Relaxed point defects in Sn2P2RbCs (P3m1)

Each is one defect in a periodic cell, named by the atoms that it adds and removes. Nearby atoms may have rearranged, and its site needn't be the most stable one. Unless it was free, the lattice is the bulk crystal's, which may come from another functional.

Cs in place of one P atom (Cs10P17Rb9Sn18, charge +1, atomic moments summing to 0.4 μB), relaxed in r2SCAN:
54
Lattice="12.2135 0 0 6.1068 10.5772 0 0 0 13.6572" pbc="T T T"
Sn 6.089 3.466 0.046
Sn 8.161 7.057 0.037
Sn 16.225 7.056 0.046
P 6.093 5.862 1.211
P 12.223 9.429 1.161
P 3.944 2.345 1.284
Cs 12.202 2.277 1.276
P 8.249 2.365 1.271
P 10.22 5.835 1.3
P 14.171 5.792 1.289
P 8.109 9.457 1.295
P 16.328 9.463 1.276
Rb 6.113 1.199 3.556
Rb 4.099 4.727 3.635
Rb 8.115 4.736 3.634
Rb 6.114 8.177 3.634
Rb 14.248 8.227 3.559
Rb 10.213 8.252 3.567
Rb 2.218 1.064 3.911
Rb 9.977 1.061 3.908
Rb 12.203 4.881 3.896
Sn 2.066 3.545 6.621
Sn 6.111 3.523 6.636
Sn 10.156 3.54 6.63
Sn 8.171 7.074 6.619
Sn 12.224 7.102 6.634
Sn 16.277 7.064 6.629
Sn 6.107 10.56 6.633
Sn 10.237 10.567 6.641
Sn 14.204 10.558 6.65
P 2.046 1.182 7.819
P 10.172 1.178 7.831
P 12.22 4.705 7.819
P 6.114 1.168 7.884
P 4.087 4.719 7.867
P 8.135 4.729 7.86
P 6.118 8.214 7.858
P 14.233 8.241 7.873
P 10.214 8.25 7.863
Cs 4.089 2.296 10.321
Cs 8.099 2.317 10.326
Cs 10.196 5.932 10.309
Cs 14.211 5.919 10.318
Cs 8.203 9.375 10.305
Cs 16.228 9.375 10.309
Cs 12.195 2.329 10.393
Cs 12.214 9.403 10.53
Cs 6.094 5.871 10.627
Sn 2.672 3.907 13.325
Sn 9.514 3.948 13.325
Sn 6.123 9.709 13.305
Sn 4.008 0.027 13.642
Sn 8.205 0.038 13.631
Sn 12.202 7.006 13.646

Cs in place of one P atom (Cs10P17Rb9Sn18, charge -1, atomic moments summing to 0.4 μB), relaxed in r2SCAN:
54
Lattice="12.2135 0 0 6.1068 10.5772 0 0 0 13.6572" pbc="T T T"
Sn 8.235 0.047 0.036
Sn 3.944 0.069 0.025
Sn 12.215 6.911 0.022
Sn 6.202 3.468 0.066
Sn 8.177 7.067 0.059
Sn 16.303 7.147 0.059
P 12.198 9.402 1.111
Cs 12.26 2.39 1.178
P 6.12 5.873 1.208
P 3.878 2.337 1.333
P 8.278 2.347 1.323
P 14.13 5.729 1.339
P 10.244 5.763 1.288
P 8.073 9.483 1.289
P 16.338 9.485 1.328
Rb 6.093 1.166 3.494
Rb 10.19 8.223 3.464
Rb 14.225 8.216 3.498
Rb 4.098 4.719 3.592
Rb 8.123 4.735 3.601
Rb 6.124 8.17 3.607
Rb 2.155 1.049 3.893
Rb 10.047 1.087 3.873
Rb 12.175 4.865 3.916
Sn 6.102 3.519 6.641
Sn 8.179 7.078 6.646
Sn 16.266 7.06 6.644
Sn 10.219 10.55 6.648
Sn 14.219 10.563 6.643
Sn 2.065 3.54 6.652
Sn 10.146 3.538 6.659
Sn 12.204 7.119 6.655
Sn 6.103 10.548 6.664
P 12.213 4.712 7.848
P 2.042 1.174 7.856
P 6.111 1.151 7.884
P 10.173 1.177 7.867
P 4.092 4.718 7.897
P 8.117 4.729 7.885
P 6.111 8.195 7.889
P 10.208 8.257 7.923
P 14.222 8.255 7.893
Cs 4.102 2.294 10.362
Cs 8.087 2.309 10.365
Cs 10.169 5.92 10.392
Cs 14.221 5.932 10.363
Cs 8.167 9.373 10.401
Cs 16.235 9.379 10.37
Cs 12.204 2.343 10.53
Cs 12.21 9.407 10.697
Cs 6.098 5.865 10.809
Sn 9.446 3.93 13.267
Sn 2.808 3.979 13.321
Sn 6.089 9.736 13.277

Cs in place of one Sn atom (Cs10P18Rb9Sn17, charge -1), loosely relaxed in r2SCAN:
54
Lattice="12.2135 0 0 6.1068 10.5772 0 0 0 13.6572" pbc="T T T"
Sn 10.179 3.559 0.007
Sn 14.227 3.562 0.003
Sn 8.172 7.041 0.003
Sn 16.247 7.044 0.005
Sn 12.214 7.059 0.033
Sn 10.195 10.547 0.004
Sn 14.221 10.564 0.01
P 4.084 2.361 1.189
P 8.126 2.367 1.221
P 6.105 5.846 1.195
P 8.136 9.4 1.247
P 16.275 9.402 1.249
P 12.204 2.355 1.251
P 10.184 5.885 1.293
P 14.239 5.88 1.299
P 12.208 9.403 1.301
Rb 2.185 1.272 3.455
Rb 10.059 1.251 3.5
Rb 6.112 8.067 3.466
Rb 6.112 1.194 3.683
Rb 4.088 4.704 3.682
Rb 8.157 4.715 3.693
Rb 12.215 4.692 3.736
Rb 10.164 8.246 3.737
Rb 14.266 8.239 3.737
Cs 6.151 10.57 5.987
Sn 12.207 7.052 6.638
Sn 4.023 0.092 6.694
Sn 8.2 0.078 6.681
Sn 2.084 3.444 6.7
Sn 10.139 3.439 6.705
Sn 6.121 3.541 6.665
Sn 4.17 7.069 6.689
Sn 8.04 7.066 6.722
P 6.12 1.175 7.839
P 4.072 4.719 7.843
P 12.217 4.691 7.839
P 10.167 8.246 7.839
P 14.259 8.236 7.823
P 8.155 4.711 7.87
P 10.029 1.245 8.043
P 2.21 1.277 8.069
P 6.088 8.049 8.089
Cs 14.246 5.856 10.335
Cs 12.203 9.397 10.337
Cs 12.203 2.319 10.364
Cs 10.18 5.865 10.354
Cs 8.125 9.392 10.379
Cs 16.255 9.381 10.384
Cs 4.15 2.389 10.503
Cs 8.078 2.385 10.462
Cs 6.109 5.765 10.492
Sn 12.205 0.003 13.645
Sn 6.115 3.516 13.634

Rb in place of one P atom (Cs9P17Rb10Sn18, charge +2), loosely relaxed in r2SCAN:
54
Lattice="12.2135 0 0 6.1068 10.5772 0 0 0 13.6572" pbc="T T T"
Sn 6.059 3.499 0.052
Sn 8.117 7.073 0.087
Sn 16.269 7.055 0.07
Rb 12.233 2.143 1.18
P 12.226 9.43 1.168
P 3.942 2.349 1.301
P 8.244 2.364 1.256
P 14.203 5.813 1.276
P 6.088 5.856 1.293
P 10.179 5.883 1.296
P 8.105 9.467 1.317
P 16.332 9.493 1.282
Rb 6.115 1.192 3.579
Rb 14.257 8.239 3.588
Rb 10.203 8.268 3.61
Rb 4.088 4.718 3.689
Rb 8.119 4.72 3.683
Rb 6.106 8.193 3.685
Rb 12.204 4.858 3.834
Rb 2.176 1.099 3.911
Rb 10.029 1.113 3.897
Sn 6.113 3.516 6.634
Sn 2.05 3.55 6.646
Sn 10.165 3.553 6.649
Sn 8.166 7.069 6.622
Sn 12.225 7.094 6.631
Sn 16.275 7.064 6.627
Sn 6.105 10.554 6.647
Sn 10.235 10.568 6.649
Sn 14.21 10.561 6.65
P 2.047 1.178 7.814
P 10.17 1.183 7.823
P 12.218 4.721 7.83
P 6.118 1.17 7.88
P 4.086 4.717 7.855
P 8.133 4.725 7.857
P 6.114 8.209 7.856
P 10.211 8.24 7.852
P 14.235 8.237 7.862
Cs 4.087 2.291 10.301
Cs 8.102 2.314 10.327
Cs 12.2 2.342 10.31
Cs 10.191 5.929 10.308
Cs 14.218 5.921 10.314
Cs 8.211 9.374 10.276
Cs 16.217 9.385 10.286
Cs 6.093 5.863 10.515
Cs 12.208 9.398 10.482
Sn 6.125 9.665 13.342
Sn 2.641 3.882 13.38
Sn 9.587 3.919 13.408
Sn 4.023 0.021 13.635
Sn 8.189 0.029 13.607
Sn 12.201 7.034 13.629

Rb in place of one P atom (Cs9P17Rb10Sn18, charge -2), relaxed in r2SCAN:
54
Lattice="12.2135 0 0 6.1068 10.5772 0 0 0 13.6572" pbc="T T T"
Sn 3.935 0.054 0.034
Sn 12.203 6.898 0.024
Sn 8.25 0.062 0.068
Sn 6.142 3.479 0.063
Sn 8.181 7.058 0.088
Sn 16.262 7.102 0.07
Rb 12.351 2.483 0.939
P 12.199 9.388 1.113
P 6.11 5.873 1.206
P 3.866 2.313 1.316
P 10.242 5.745 1.297
P 14.123 5.716 1.303
P 8.069 9.476 1.302
P 8.269 2.344 1.374
P 16.341 9.48 1.36
Rb 10.183 8.212 3.448
Rb 6.084 1.161 3.469
Rb 4.086 4.698 3.547
Rb 14.234 8.196 3.468
Rb 8.117 4.732 3.596
Rb 6.117 8.165 3.604
Rb 2.108 1.077 3.848
Rb 10.113 1.123 3.824
Rb 12.19 4.828 3.875
Sn 6.1 3.524 6.633
Sn 16.27 7.053 6.641
Sn 10.215 10.547 6.641
Sn 14.222 10.562 6.62
Sn 2.069 3.543 6.665
Sn 10.144 3.552 6.665
Sn 8.174 7.08 6.651
Sn 12.204 7.123 6.651
Sn 6.101 10.542 6.667
P 2.044 1.167 7.859
P 6.116 1.151 7.875
P 10.167 1.178 7.858
P 4.101 4.718 7.907
P 8.108 4.734 7.894
P 12.216 4.724 7.856
P 6.106 8.191 7.903
P 10.204 8.254 7.934
P 14.23 8.259 7.893
Cs 4.114 2.289 10.387
Cs 8.088 2.319 10.376
Cs 10.159 5.91 10.435
Cs 14.247 5.947 10.403
Cs 8.159 9.378 10.439
Cs 16.242 9.406 10.396
Cs 12.206 2.346 10.525
Cs 12.222 9.409 10.749
Cs 6.083 5.875 10.881
Sn 2.885 3.999 13.219
Sn 9.407 3.906 13.29
Sn 6.072 9.748 13.312

Rb in place of one P atom (Cs9P17Rb10Sn18, charge +1, atomic moments summing to 0.5 μB), loosely relaxed in r2SCAN:
54
Lattice="12.2135 0 0 6.1068 10.5772 0 0 0 13.6572" pbc="T T T"
Sn 6.089 3.478 0.064
Sn 8.161 7.053 0.056
Sn 16.241 7.06 0.066
Rb 12.193 2.151 1.152
P 6.098 5.866 1.242
P 12.224 9.437 1.164
P 3.937 2.344 1.293
P 8.26 2.363 1.265
P 10.223 5.85 1.316
P 14.17 5.805 1.305
P 8.106 9.462 1.289
P 16.329 9.48 1.269
Rb 6.115 1.206 3.556
Rb 4.097 4.725 3.647
Rb 8.12 4.729 3.643
Rb 6.111 8.191 3.64
Rb 14.253 8.24 3.563
Rb 10.202 8.262 3.567
Rb 2.173 1.088 3.882
Rb 10.024 1.097 3.878
Rb 12.202 4.829 3.85
Sn 6.113 3.523 6.63
Sn 8.167 7.072 6.615
Sn 12.223 7.1 6.627
Sn 16.277 7.065 6.622
Sn 6.105 10.556 6.644
Sn 10.238 10.57 6.643
Sn 14.203 10.562 6.649
Sn 10.15 3.548 6.654
Sn 2.07 3.552 6.653
P 2.05 1.177 7.822
P 10.166 1.177 7.833
P 12.218 4.717 7.826
P 6.115 1.176 7.891
P 4.099 4.726 7.874
P 8.124 4.735 7.87
P 6.116 8.21 7.861
P 10.21 8.245 7.858
P 14.234 8.238 7.869
Cs 4.082 2.308 10.341
Cs 10.2 5.932 10.323
Cs 14.214 5.917 10.335
Cs 8.217 9.381 10.299
Cs 16.216 9.381 10.306
Cs 8.102 2.329 10.353
Cs 12.196 2.335 10.36
Cs 12.21 9.402 10.527
Cs 6.097 5.88 10.612
Sn 6.123 9.66 13.295
Sn 2.616 3.889 13.379
Sn 9.566 3.941 13.362
Sn 4.01 0.028 13.641
Sn 8.201 0.037 13.621
Sn 12.203 7.014 13.655

Rb in place of one P atom (Cs9P17Rb10Sn18, charge -1, atomic moments summing to 0.5 μB), loosely relaxed in r2SCAN:
54
Lattice="12.2135 0 0 6.1068 10.5772 0 0 0 13.6572" pbc="T T T"
Sn 8.229 0.043 0.031
Sn 3.945 0.052 0.019
Sn 12.205 6.914 0.018
Sn 6.187 3.466 0.092
Sn 8.177 7.061 0.073
Sn 16.295 7.137 0.09
Rb 12.29 2.426 0.994
P 12.197 9.397 1.117
P 6.122 5.873 1.229
P 3.874 2.324 1.323
P 8.278 2.337 1.331
P 14.117 5.728 1.334
P 10.249 5.754 1.299
P 8.073 9.478 1.294
P 16.332 9.489 1.337
Rb 6.086 1.165 3.494
Rb 10.184 8.216 3.464
Rb 14.226 8.207 3.497
Rb 4.089 4.71 3.588
Rb 8.125 4.728 3.608
Rb 6.119 8.175 3.616
Rb 10.093 1.115 3.841
Rb 2.118 1.076 3.863
Rb 12.186 4.829 3.902
Sn 6.103 3.523 6.639
Sn 16.268 7.058 6.644
Sn 10.22 10.548 6.648
Sn 14.223 10.565 6.638
Sn 2.073 3.543 6.671
Sn 10.139 3.542 6.669
Sn 8.175 7.077 6.651
Sn 12.204 7.127 6.657
Sn 6.102 10.541 6.67
P 12.211 4.721 7.844
P 2.046 1.167 7.855
P 6.115 1.154 7.879
P 10.17 1.175 7.864
P 4.102 4.722 7.906
P 8.11 4.733 7.895
P 6.109 8.192 7.897
P 10.203 8.255 7.928
P 14.229 8.26 7.892
Cs 4.115 2.282 10.354
Cs 8.089 2.316 10.369
Cs 10.166 5.917 10.401
Cs 14.218 5.949 10.355
Cs 8.163 9.372 10.413
Cs 16.24 9.384 10.378
Cs 12.198 2.339 10.464
Cs 12.212 9.406 10.693
Cs 6.101 5.869 10.83
Sn 9.443 3.926 13.286
Sn 2.823 3.988 13.321
Sn 6.086 9.744 13.297

Rb in place of one Sn atom (Cs9P18Rb10Sn17, charge -1), loosely relaxed in r2SCAN:
54
Lattice="12.2135 0 0 6.1068 10.5772 0 0 0 13.6572" pbc="T T T"
Sn 10.182 3.551 0.009
Sn 14.225 3.554 0.005
Sn 8.165 7.047 0.006
Sn 12.214 7.058 0.023
Sn 16.254 7.05 0.006
Sn 10.187 10.548 0.004
Sn 14.23 10.562 0.009
P 4.075 2.356 1.201
P 8.128 2.363 1.223
P 6.104 5.854 1.209
P 12.205 2.352 1.263
P 10.183 5.885 1.284
P 14.241 5.88 1.288
P 8.134 9.401 1.259
P 12.209 9.402 1.29
P 16.279 9.404 1.26
Rb 10.072 1.245 3.527
Rb 2.159 1.252 3.504
Rb 6.113 8.089 3.508
Rb 6.111 1.192 3.68
Rb 4.084 4.7 3.677
Rb 8.16 4.713 3.688
Rb 12.217 4.699 3.728
Rb 10.175 8.24 3.726
Rb 14.26 8.235 3.727
Rb 0.048 0.008 6.093
Sn 12.211 7.052 6.638
Sn 4.025 0.084 6.681
Sn 8.201 0.075 6.671
Sn 2.082 3.446 6.686
Sn 10.146 3.444 6.693
Sn 6.124 3.54 6.655
Sn 4.165 7.067 6.674
Sn 8.054 7.067 6.702
P 6.121 1.172 7.831
P 4.073 4.718 7.835
P 12.221 4.692 7.837
P 10.172 8.245 7.837
P 14.262 8.236 7.821
P 8.16 4.712 7.859
P 10.037 1.249 8.016
P 2.206 1.274 8.041
P 6.096 8.058 8.039
Cs 12.204 2.319 10.35
Cs 14.249 5.856 10.339
Cs 12.208 9.394 10.34
Cs 10.182 5.863 10.356
Cs 8.122 9.388 10.357
Cs 16.267 9.38 10.362
Cs 4.147 2.384 10.486
Cs 8.08 2.382 10.455
Cs 6.111 5.774 10.467
Sn 6.108 3.521 13.639
Sn 12.206 0.003 13.653

Sn in place of one P atom (Cs9P17Rb9Sn19, charge -1), relaxed in r2SCAN:
54
Lattice="12.2135 0 0 6.1068 10.5772 0 0 0 13.6572" pbc="T T T"
Sn 6.106 3.531 0.014
Sn 10.167 3.535 0.009
Sn 8.14 7.049 0.005
Sn 18.306 10.565 0
P 4.062 2.344 1.24
P 12.214 2.343 1.234
P 8.138 2.351 1.238
P 6.104 5.882 1.239
P 10.169 5.88 1.245
P 14.243 5.882 1.223
P 8.135 9.407 1.246
P 12.215 9.396 1.224
P 16.264 9.393 1.234
Rb 6.137 1.178 3.611
Rb 10.17 1.181 3.613
Rb 4.096 4.717 3.607
Rb 12.206 4.714 3.608
Rb 6.1 8.213 3.621
Rb 10.194 8.215 3.621
Rb 2.047 1.188 3.732
Rb 8.146 4.704 3.657
Rb 14.246 8.219 3.696
Sn 8.152 0.039 6.641
Sn 14.257 3.745 6.578
Sn 4.114 7.033 6.645
Sn 10.354 10.488 6.583
Sn 18.177 10.494 6.585
Sn 6.102 3.523 6.657
Sn 10.202 3.517 6.655
Sn 12.175 7.028 6.655
Sn 8.146 7.078 6.653
P 14.252 8.225 7.836
Sn 2.048 1.199 7.884
P 6.158 1.176 7.887
P 10.153 1.18 7.885
P 4.097 4.739 7.895
P 8.153 4.708 7.857
P 12.208 4.712 7.895
P 6.103 8.208 7.886
P 10.182 8.222 7.889
Cs 8.147 2.352 10.418
Cs 14.238 5.84 10.382
Cs 6.121 5.864 10.417
Cs 10.171 5.866 10.403
Cs 12.191 9.386 10.38
Cs 16.275 9.381 10.371
Cs 12.128 2.346 10.481
Cs 4.158 2.374 10.453
Cs 8.114 9.315 10.467
Sn 8.136 0 13.642
Sn 2.034 3.523 13.65
Sn 12.204 7.048 13.642
Sn 16.279 7.051 13.642
Sn 10.171 10.574 13.652

Sn in place of one Cs atom (Cs8P18Rb9Sn19, charge +1), relaxed in r2SCAN:
54
Lattice="12.2135 0 0 6.1068 10.5772 0 0 0 13.6572" pbc="T T T"
Sn 10.215 3.495 0.004
Sn 12.197 7.063 0.016
Sn 10.197 10.544 0.025
Sn 14.22 10.553 0.025
P 4.059 2.337 1.207
P 8.135 2.339 1.22
P 6.107 5.87 1.153
P 10.168 5.872 1.227
P 14.239 5.855 1.204
P 8.142 9.389 1.214
P 16.283 9.395 1.213
P 12.206 2.338 1.297
P 12.21 9.387 1.299
Rb 4.117 4.717 3.542
Rb 2.066 1.16 3.601
Rb 6.093 1.209 3.61
Rb 10.149 1.157 3.609
Rb 8.116 4.713 3.558
Rb 12.22 4.731 3.592
Rb 6.12 8.177 3.555
Rb 10.151 8.218 3.63
Rb 14.305 8.201 3.603
Sn 2.13 3.596 6.545
Sn 6.109 10.489 6.542
Sn 10.116 3.581 6.552
Sn 6.118 3.545 6.672
Sn 4.093 7.057 6.666
Sn 8.142 7.053 6.666
Sn 4.099 0.012 6.786
Sn 12.235 7.068 6.766
Sn 14.207 10.571 6.771
P 10.294 1.246 7.824
P 1.922 1.269 7.817
P 12.236 4.556 7.852
P 4.083 4.717 7.923
P 8.153 4.709 7.92
P 6.117 8.244 7.92
P 10.185 8.221 7.949
P 6.112 1.209 7.981
P 14.267 8.221 7.954
Sn 12.213 2.312 9.447
Cs 10.266 5.755 10.502
Cs 6.114 5.874 10.492
Cs 12.212 9.388 10.533
Cs 8.106 9.509 10.504
Cs 16.326 9.489 10.55
Cs 3.954 2.341 10.561
Cs 8.26 2.336 10.561
Cs 14.191 5.78 10.553
Sn 6.102 3.493 13.632
Sn 14.185 3.48 13.65
Sn 16.261 7.05 13.625
Sn 8.165 7.051 13.613
Sn 12.211 0.048 13.655

Sn in place of one Rb atom (Cs9P18Rb8Sn19, charge +1), relaxed in r2SCAN:
54
Lattice="12.2135 0 0 6.1068 10.5772 0 0 0 13.6572" pbc="T T T"
Sn 8.125 -0.001 0.012
Sn 12.208 7.054 0.018
Sn 16.272 7.051 0.021
Sn 10.151 3.521 0.088
Sn 6.152 3.57 0.082
Sn 8.12 7.043 0.108
P 3.984 2.304 1.207
P 12.313 2.275 1.234
P 8.121 9.535 1.202
P 8.141 2.345 1.293
P 6.087 5.891 1.323
P 10.173 5.87 1.288
P 14.24 5.879 1.271
P 12.202 9.405 1.271
P 16.265 9.406 1.263
Sn 2.067 1.164 2.819
Rb 6.036 1.191 3.701
Rb 10.263 1.184 3.709
Rb 4.029 4.621 3.706
Rb 12.261 4.608 3.685
Rb 8.149 4.703 3.707
Rb 14.249 8.227 3.677
Rb 6.155 8.306 3.697
Rb 10.116 8.294 3.676
Sn 0.077 0.03 6.642
Sn 4.032 0.031 6.645
Sn 8.154 0.017 6.64
Sn 12.206 7.047 6.638
Sn 4.1 7.05 6.646
Sn 2.044 3.501 6.651
Sn 6.129 3.547 6.679
Sn 10.185 3.549 6.668
Sn 8.153 7.043 6.672
P 14.258 8.232 7.84
P 2.054 1.191 7.929
P 6.106 1.182 7.868
P 10.212 1.179 7.853
P 4.082 4.709 7.89
P 8.159 4.709 7.926
P 12.223 4.712 7.891
P 6.124 8.244 7.88
P 10.181 8.238 7.878
Cs 8.131 2.298 10.377
Cs 12.195 2.349 10.404
Cs 4.086 2.358 10.425
Cs 6.106 5.899 10.415
Cs 10.167 5.891 10.436
Cs 14.246 5.889 10.386
Cs 8.139 9.388 10.421
Cs 12.233 9.371 10.376
Cs 16.25 9.378 10.377
Sn 14.239 3.602 13.59
Sn 10.249 10.543 13.576
Sn 18.225 10.545 13.572

P in place of one Sn atom (Cs19P39Rb19Sn37, charge +1), relaxed in r2SCAN:
114
Lattice="-4.0712 -7.0515 13.6572 -10.1779 -3.5257 -13.6572 2.0356 -17.6287 0" pbc="T T T"
P -8.143 -21.155 -13.472
P -8.142 -19.073 -12.508
Rb -8.144 -16.568 -10.059
Rb -10.159 -12.972 -10.028
Rb -8.132 -9.438 -10.01
Rb -6.073 -19.961 -9.949
Rb -10.179 -5.916 -9.949
Sn -8.14 -21.15 -6.999
Sn -10.175 -17.628 -6.999
Sn -6.115 -17.619 -7.002
Sn -8.153 -14.113 -6.995
Sn -4.07 -14.099 -7.015
Sn -10.183 -10.586 -7
Sn -6.102 -10.593 -7.016
Sn -8.129 -7.053 -7.003
Sn -6.086 -3.523 -6.984
P -10.182 -19.985 -5.769
P -6.104 -19.974 -5.772
P -8.149 -16.458 -5.755
P -4.076 -16.453 -5.783
P -10.19 -12.926 -5.753
P -6.111 -12.936 -5.773
P -12.22 -9.413 -5.756
P -8.135 -9.41 -5.784
P -4.081 -9.402 -5.78
P -10.179 -5.877 -5.785
P -6.108 -5.874 -5.756
Cs -2.063 -15.26 -3.272
Cs -10.15 -8.214 -3.272
Cs -10.168 -22.344 -3.211
Cs -6.109 -22.319 -3.214
Cs -8.142 -18.818 -3.2
Cs -4.062 -18.797 -3.219
Cs -10.194 -15.279 -3.216
Cs -6.115 -15.282 -3.213
Cs -12.249 -11.74 -3.167
Cs -8.151 -11.749 -3.217
Cs -4.084 -11.75 -3.225
Cs -6.099 -8.227 -3.212
Cs -2.038 -8.244 -3.22
Cs -4.055 -4.701 -3.214
Sn -10.146 -24.759 -0.031
Sn -12.211 -21.192 -0.012
Sn -8.143 -21.171 -0.002
Sn -4.036 -21.134 -0.015
Sn -10.194 -17.616 -0.004
Sn -6.089 -17.619 -0.006
Sn -1.983 -17.557 -0.033
Sn -0.034 -14.175 -0.029
Sn -12.296 -14.093 -0.029
Sn -8.177 -14.08 -0.014
Sn -4.094 -14.098 -0.004
Sn -2.048 -10.612 -0.002
Sn -10.235 -10.505 -0.032
Sn -6.135 -10.55 -0.005
Sn 0.01 -7.072 -0.004
Sn -8.128 -7.028 -0.003
Sn -4.034 -7.042 -0.005
Sn -1.947 -3.513 -0.033
P 0.236 -18.667 1.15
P -10.195 -22.404 1.219
P -6.081 -22.304 1.232
P -12.204 -18.832 1.23
P -8.14 -18.802 1.228
P -3.993 -18.78 1.215
P -6.134 -15.267 1.227
P -10.229 -15.221 1.22
P -4.106 -11.752 1.235
P 0.017 -11.822 1.222
P -8.219 -11.722 1.217
P -12.449 -11.614 1.151
P -2.016 -8.252 1.235
P -6.09 -8.196 1.233
P -4.009 -4.646 1.217
P -2.049 -15.267 1.256
P -10.162 -8.213 1.257
P 0.004 -4.717 1.256
Rb -8.113 -23.48 3.646
Rb -10.166 -20.029 3.621
Rb -6.066 -19.949 3.622
Rb -1.934 -19.924 3.598
Rb -8.181 -16.443 3.619
Rb -4.099 -16.445 3.643
Rb -10.275 -12.868 3.598
Rb -6.16 -12.919 3.626
Rb -2.063 -12.905 3.648
Rb -8.109 -9.388 3.645
Rb -4.07 -9.401 3.637
Rb -2.036 -5.911 3.648
Rb -6.066 -5.839 3.628
Rb -0.034 -16.438 3.705
Sn -6.114 -17.618 6.641
Sn -8.166 -14.104 6.638
Sn -4.074 -14.109 6.638
Sn -6.097 -24.679 6.652
Sn -4.059 -21.15 6.655
Sn -2.043 -17.654 6.676
Sn -6.101 -10.578 6.661
Sn -2.037 -10.568 6.658
Sn -4.076 -7.057 6.662
Sn -2.055 -3.538 6.671
P -4.071 -23.502 7.894
P -6.11 -19.968 7.871
P -2.042 -20.001 7.927
P -4.077 -16.456 7.885
P -6.119 -12.944 7.869
P -2.039 -12.932 7.875
P -8.125 -9.393 7.906
P -4.073 -9.403 7.903
Cs -4.079 -18.817 10.446
Cs -2.031 -15.294 10.439
Cs -4.074 -11.794 10.385
Cs -2.038 -22.39 10.507
Cs -6.068 -8.206 10.485

One Cs vacancy (Cs18P38Rb19Sn38, charge -1), relaxed in r2SCAN:
113
Lattice="-4.0712 -7.0515 13.6572 -10.1779 -3.5257 -13.6572 2.0356 -17.6287 0" pbc="T T T"
P -8.141 -18.799 -12.446
Rb -6.098 -19.979 -10.045
Rb -8.143 -16.449 -10.04
Rb -10.174 -12.936 -10.035
Rb -8.131 -9.413 -10.032
Rb -10.176 -5.886 -10.047
Sn -8.138 -21.158 -7.082
Sn -10.176 -17.63 -7.078
Sn -6.099 -17.627 -7.081
Sn -8.142 -14.128 -7.028
Sn -4.062 -14.104 -7.005
Sn -10.174 -10.602 -6.992
Sn -6.104 -10.598 -6.98
Sn -8.141 -7.059 -7.008
Sn -6.125 -3.513 -7.025
P -10.13 -19.957 -5.835
P -6.147 -19.956 -5.843
P -8.14 -16.5 -5.843
P -4.078 -16.46 -5.796
P -10.176 -12.962 -5.764
P -6.111 -12.963 -5.762
P -12.211 -9.411 -5.768
P -8.146 -9.413 -5.763
P -4.072 -9.401 -5.755
P -10.176 -5.869 -5.8
P -6.137 -5.857 -5.759
Cs -10.075 -22.153 -3.223
Cs -6.208 -22.145 -3.224
Cs -12.005 -18.807 -3.224
Cs -4.271 -18.809 -3.225
Cs -10.067 -15.46 -3.229
Cs -6.207 -15.457 -3.226
Cs -2.064 -15.296 -3.218
Cs -12.194 -11.784 -3.21
Cs -8.142 -11.788 -3.206
Cs -4.087 -11.781 -3.21
Cs -10.175 -8.192 -3.22
Cs -6.121 -8.196 -3.207
Cs -2 -8.227 -3.208
Cs -4.095 -4.685 -3.207
Sn -10.178 -24.653 -0.019
Sn -12.216 -21.154 -0.005
Sn -4.065 -21.152 -0.005
Sn -8.141 -21.099 -0.002
Sn -10.135 -17.652 0.004
Sn -6.15 -17.651 0.003
Sn -2.058 -17.643 -0.019
Sn -12.187 -14.119 -0.014
Sn -8.14 -14.103 0.001
Sn -4.098 -14.115 -0.014
Sn -0.01 -14.106 -0.021
Sn -10.176 -10.568 -0.019
Sn -6.115 -10.571 -0.015
Sn -2.043 -10.579 -0.016
Sn -4.066 -7.05 -0.013
Sn 0.023 -7.065 -0.016
Sn -8.143 -7.02 -0.016
Sn -2.026 -3.535 -0.018
P -10.177 -22.317 1.234
P -6.098 -22.313 1.237
P -12.207 -18.81 1.24
P -4.075 -18.809 1.238
P 0 -18.805 1.21
P -10.165 -15.279 1.244
P -6.114 -15.279 1.246
P -2.046 -15.283 1.211
P -12.21 -11.753 1.211
P -4.08 -11.751 1.219
P -0.01 -11.756 1.222
P -8.143 -11.743 1.229
P -10.175 -8.213 1.212
P -6.108 -8.217 1.22
P -2.029 -8.226 1.222
P -4.059 -4.702 1.229
P 0.014 -4.708 1.218
P -8.14 -18.8 1.307
Rb -8.132 -23.49 3.609
Rb -10.182 -19.986 3.639
Rb -6.095 -19.977 3.645
Rb -2.028 -19.973 3.626
Rb -4.067 -16.459 3.622
Rb -0.002 -16.454 3.61
Rb -10.183 -12.92 3.624
Rb -6.113 -12.925 3.632
Rb -2.046 -12.934 3.614
Rb -8.149 -9.394 3.622
Rb -4.075 -9.402 3.62
Rb -6.103 -5.873 3.626
Rb -2.024 -5.879 3.625
Rb -8.141 -16.445 3.652
Sn -6.101 -24.674 6.648
Sn -2.007 -17.614 6.635
Sn -4.073 -14.102 6.648
Sn -2.039 -10.578 6.646
Sn -2.029 -3.53 6.648
Sn -4.045 -21.142 6.667
Sn -6.083 -17.615 6.677
Sn -8.164 -14.092 6.674
Sn -6.127 -10.567 6.666
Sn -4.071 -7.052 6.657
P -4.067 -23.501 7.893
P -6.096 -19.978 7.894
P -2.007 -19.962 7.896
P -4.038 -16.44 7.9
P -6.114 -12.924 7.891
P -2.028 -12.933 7.855
P -8.172 -9.389 7.893
P -4.078 -9.404 7.889
Cs -2.015 -22.303 10.449
Cs -4.034 -11.773 10.435
Cs -6.134 -8.231 10.449
Cs -4.038 -18.788 10.453
Sn -4.071 -7.05 13.631
